Relaxed structures: C2/m NbTe2(10-1) on F-43m CdSe(110)

3 cells of NbTe2(10-1) on 6 of CdSe(110), with [010] along [1-1-1]; the film is strained by +3.2% and −4.1% in the plane and −0.7% along its normal. The learned potential PET-MAD placed the film on the substrate, for up to three pairs of terminations. DFT then relaxed up to 6 Å on each side of the interface, with the rest of the substrate held and the rest of the film rigid, and the same atoms of each slab alone.

The interface (66 Cd, 27 Nb, 66 Se and 54 Te atoms), relaxed in r2SCAN+rVV10:
213
Lattice="8.6421 6.1109 0 -8.6421 12.2218 0 0 0 51.84" pbc="T T F"
Se 2.166 1.693 6.675
Se -2.155 7.804 6.675
Se 2.166 7.804 6.675
Se 6.487 7.804 6.675
Se -2.155 13.915 6.675
Se 2.166 13.915 6.675
Cd 0.005 0.479 7.407
Cd -4.316 6.59 7.407
Cd 0.005 6.59 7.407
Cd 4.326 6.59 7.407
Cd -4.316 12.701 7.407
Cd 0.005 12.701 7.407
Cd -2.156 3.071 8.899
Cd 2.165 3.071 8.899
Cd -6.477 9.182 8.899
Cd -2.156 9.182 8.899
Cd 2.165 9.182 8.899
Cd -2.156 15.293 8.899
Se 0.004 4.598 9.069
Se 4.325 4.598 9.069
Se -4.318 10.708 9.069
Se 0.003 10.708 9.069
Se 4.325 10.708 9.069
Se 0.004 16.819 9.069
Se 2.165 1.574 11.137
Se -2.156 7.685 11.137
Se 2.165 7.685 11.137
Se 6.486 7.685 11.137
Se -2.156 13.796 11.137
Se 2.165 13.796 11.137
Cd 0.005 0.041 11.226
Cd -4.316 6.152 11.226
Cd 0.005 6.152 11.226
Cd 4.326 6.152 11.226
Cd -4.316 12.263 11.226
Cd 0.005 12.263 11.226
Cd -2.16 3.056 13.332
Cd 2.16 3.055 13.332
Se 0 4.583 13.332
Se 4.321 4.583 13.332
Cd -6.482 9.166 13.332
Cd -2.16 9.166 13.332
Cd 2.16 9.166 13.332
Se -4.321 10.694 13.332
Se 0 10.694 13.332
Se 4.321 10.694 13.332
Cd -2.16 15.277 13.332
Se 0 16.805 13.332
Cd 0 0 15.492
Se 2.161 1.528 15.492
Cd -4.321 6.111 15.492
Cd 0 6.111 15.492
Cd 4.321 6.111 15.492
Se -2.16 7.639 15.492
Se 2.16 7.639 15.492
Se 6.482 7.639 15.492
Cd -4.321 12.222 15.492
Cd 0 12.222 15.492
Se -2.16 13.749 15.492
Se 2.16 13.75 15.492
Cd -2.16 3.056 17.652
Cd 2.16 3.055 17.652
Se 0 4.583 17.652
Se 4.321 4.583 17.652
Cd -6.482 9.166 17.652
Cd -2.16 9.166 17.652
Cd 2.16 9.166 17.652
Se -4.321 10.694 17.652
Se 0 10.694 17.652
Se 4.321 10.694 17.652
Cd -2.16 15.277 17.652
Se 0 16.805 17.652
Cd 0 0 19.813
Se 2.16 1.528 19.813
Cd -4.321 6.111 19.813
Cd 0 6.111 19.813
Cd 4.321 6.111 19.813
Se -2.16 7.639 19.813
Se 2.16 7.639 19.813
Se 6.482 7.639 19.813
Cd -4.321 12.222 19.813
Cd 0 12.222 19.813
Se -2.16 13.749 19.813
Se 2.16 13.75 19.813
Cd -2.16 3.056 21.974
Cd 2.16 3.055 21.974
Se 0 4.583 21.974
Se 4.321 4.583 21.974
Cd -6.482 9.166 21.974
Cd -2.16 9.166 21.974
Cd 2.16 9.166 21.974
Se -4.321 10.694 21.974
Se 0 10.694 21.974
Se 4.321 10.694 21.974
Cd -2.16 15.277 21.974
Se 0 16.805 21.974
Cd -4.34 12.318 24.046
Cd -0.021 0.037 24.091
Cd 0.028 6.117 24.098
Cd 4.3 6.126 24.105
Se -2.159 7.609 24.067
Cd 4.308 12.201 24.131
Cd 0.047 12.28 24.079
Se 2.132 1.585 24.173
Se 2.152 7.68 24.19
Se 6.452 7.667 24.165
Se -2.134 13.788 24.171
Se 2.2 13.805 24.163
Cd -2.145 9.36 26.048
Se -0.009 4.485 26.197
Se 4.333 4.531 26.237
Se -4.354 10.786 26.206
Se 4.292 10.638 26.283
Se 0.078 10.758 26.259
Se -0.027 16.843 26.263
Cd 6.452 9.101 26.431
Cd -6.493 9.216 26.36
Cd -2.137 15.231 26.437
Cd 2.175 3.004 26.463
Cd 2.149 9.097 26.482
Cd -0.043 6.482 27.827
Cd -4.427 6.542 27.919
Cd 0.011 0.459 27.985
Cd 4.403 6.44 27.983
Cd -4.318 12.676 27.984
Cd -0.015 12.666 28.027
Se -2.197 7.844 28.134
Se 2.163 7.572 28.636
Se 2.128 13.991 28.604
Se 2.165 1.67 28.721
Se 6.476 7.776 28.698
Se -2.169 13.907 28.707
Te 2.377 10.459 30.946
Te -3.398 6.33 30.983
Te -0.532 8.466 31.001
Te 1.629 5.352 32.344
Nb -1.012 6.099 32.296
Nb 1.866 8.114 32.26
Te -3.615 9.738 32.321
Nb 4.75 10.101 32.322
Te -0.717 11.769 32.308
Te 2.145 13.803 32.349
Te -1.229 3.329 32.413
Te 4.527 7.366 32.435
Nb -4.046 7.299 33.661
Nb -1.158 9.349 33.679
Nb 1.713 11.341 33.658
Te -6.614 10.922 34.301
Te -3.733 12.964 34.3
Te -0.845 14.994 34.309
Te -1.472 6.722 34.796
Te 1.421 8.724 34.776
Te 4.288 10.782 34.803
Nb -3.925 10.19 34.984
Nb -1.054 12.215 34.974
Nb 1.844 14.255 34.998
Te 1.607 2.359 35.344
Te 4.487 4.395 35.345
Te 7.368 6.433 35.343
Te -4.454 7.884 36.389
Te -1.58 9.925 36.394
Te 1.297 11.946 36.38
Te -1.425 3.596 36.819
Te 1.456 5.631 36.818
Te 4.337 7.669 36.819
Nb -7.577 12.29 36.755
Nb -4.696 14.327 36.757
Nb -1.815 16.365 36.757
Te -4.901 11.56 37.362
Te -2.021 13.597 37.362
Te 0.86 15.634 37.362
Nb 1.056 3.14 38.095
Nb 3.937 5.177 38.095
Nb 6.817 7.214 38.095
Te -1.608 6.93 38.837
Te 1.273 8.966 38.837
Te 4.154 11.004 38.837
Te 0.655 0.652 39.351
Te 3.535 2.689 39.351
Nb -1.818 4.159 39.423
Te 6.416 4.726 39.351
Nb 1.063 6.196 39.423
Nb 3.944 8.233 39.423
Te -4.896 8.514 39.853
Te -2.015 10.551 39.853
Te 0.866 12.588 39.853
Te 0.512 3.923 40.828
Te 3.393 5.96 40.828
Te 6.273 7.997 40.828
Nb -2.582 8.296 41.273
Nb 0.298 10.333 41.273
Te -5.043 11.776 41.259
Nb 3.179 12.37 41.273
Te -2.162 13.813 41.259
Te 0.719 15.85 41.259
Te -2.78 5.525 41.903
Te 0.1 7.561 41.903
Te 2.981 9.598 41.903
Nb -5.441 9.284 42.554
Nb -2.56 11.321 42.554
Nb 0.321 13.358 42.554
Te 0.481 0.916 43.668
Te 3.362 2.953 43.668
Te 6.242 4.989 43.668
Nb -5.508 12.443 43.762
Nb -2.627 14.48 43.762
Nb 0.254 16.517 43.762
Te -2.974 8.852 43.865
Te -0.093 10.889 43.865
Te 2.787 12.926 43.865
Te -6.081 10.196 45.246
Te -3.2 12.233 45.246
Te -0.319 14.27 45.246

The strained slab of C2/m NbTe2(10-1) alone (27 Nb and 54 Te atoms), relaxed in r2SCAN+rVV10:
81
Lattice="8.6421 6.1109 0 -8.6421 12.2218 0 0 0 28" pbc="T T F"
Te -3.39 6.382 6.842
Te -0.511 8.418 6.841
Te 2.373 10.451 6.847
Nb -1.032 6.105 8.236
Nb 1.843 8.136 8.238
Te -3.613 9.749 8.224
Nb 4.734 10.18 8.238
Te -0.733 11.784 8.225
Te 2.15 13.819 8.225
Te -1.253 3.357 8.41
Te 1.626 5.392 8.41
Te 4.504 7.434 8.406
Nb -4.039 7.301 9.554
Nb -1.164 9.336 9.554
Nb 1.716 11.371 9.554
Te -6.629 10.954 10.209
Te -3.75 12.992 10.209
Te -0.868 15.026 10.212
Te -1.491 6.747 10.729
Te 1.389 8.785 10.73
Te 4.269 10.824 10.73
Nb -3.944 10.214 10.876
Nb -1.067 12.248 10.876
Nb 1.82 14.288 10.875
Te 1.588 2.389 11.253
Te 4.468 4.425 11.253
Te 7.35 6.462 11.254
Te -4.48 7.918 12.279
Te -1.601 9.953 12.279
Te 1.279 11.992 12.278
Te -1.445 3.627 12.727
Te 1.435 5.664 12.727
Te 4.316 7.701 12.726
Nb -7.594 12.32 12.664
Nb -4.715 14.356 12.664
Nb -1.834 16.393 12.664
Te -4.921 11.59 13.268
Te -2.04 13.627 13.268
Te 0.84 15.664 13.268
Nb 1.036 3.17 14.001
Nb 3.917 5.207 14.001
Nb 6.797 7.244 14.001
Te -1.628 6.96 14.743
Te 1.253 8.997 14.743
Te 4.134 11.034 14.743
Te 0.635 0.682 15.257
Te 3.515 2.719 15.257
Nb -1.838 4.19 15.329
Te 6.396 4.756 15.257
Nb 1.043 6.227 15.329
Nb 3.924 8.264 15.329
Te -4.915 8.545 15.759
Te -2.035 10.582 15.759
Te 0.846 12.619 15.759
Te 0.492 3.954 16.734
Te 3.373 5.991 16.734
Te 6.253 8.028 16.734
Nb -2.603 8.327 17.179
Nb 0.278 10.364 17.179
Te -5.062 11.806 17.165
Nb 3.159 12.401 17.179
Te -2.182 13.843 17.165
Te 0.699 15.88 17.165
Te -2.8 5.555 17.809
Te 0.08 7.592 17.809
Te 2.961 9.629 17.809
Nb -5.461 9.315 18.461
Nb -2.58 11.352 18.461
Nb 0.301 13.389 18.461
Te 0.461 0.946 19.574
Te 3.342 2.983 19.574
Te 6.222 5.02 19.574
Nb -5.528 12.474 19.668
Nb -2.647 14.511 19.668
Nb 0.234 16.547 19.668
Te -2.994 8.883 19.771
Te -0.113 10.92 19.771
Te 2.767 12.957 19.771
Te -6.101 10.226 21.152
Te -3.22 12.263 21.152
Te -0.339 14.3 21.152
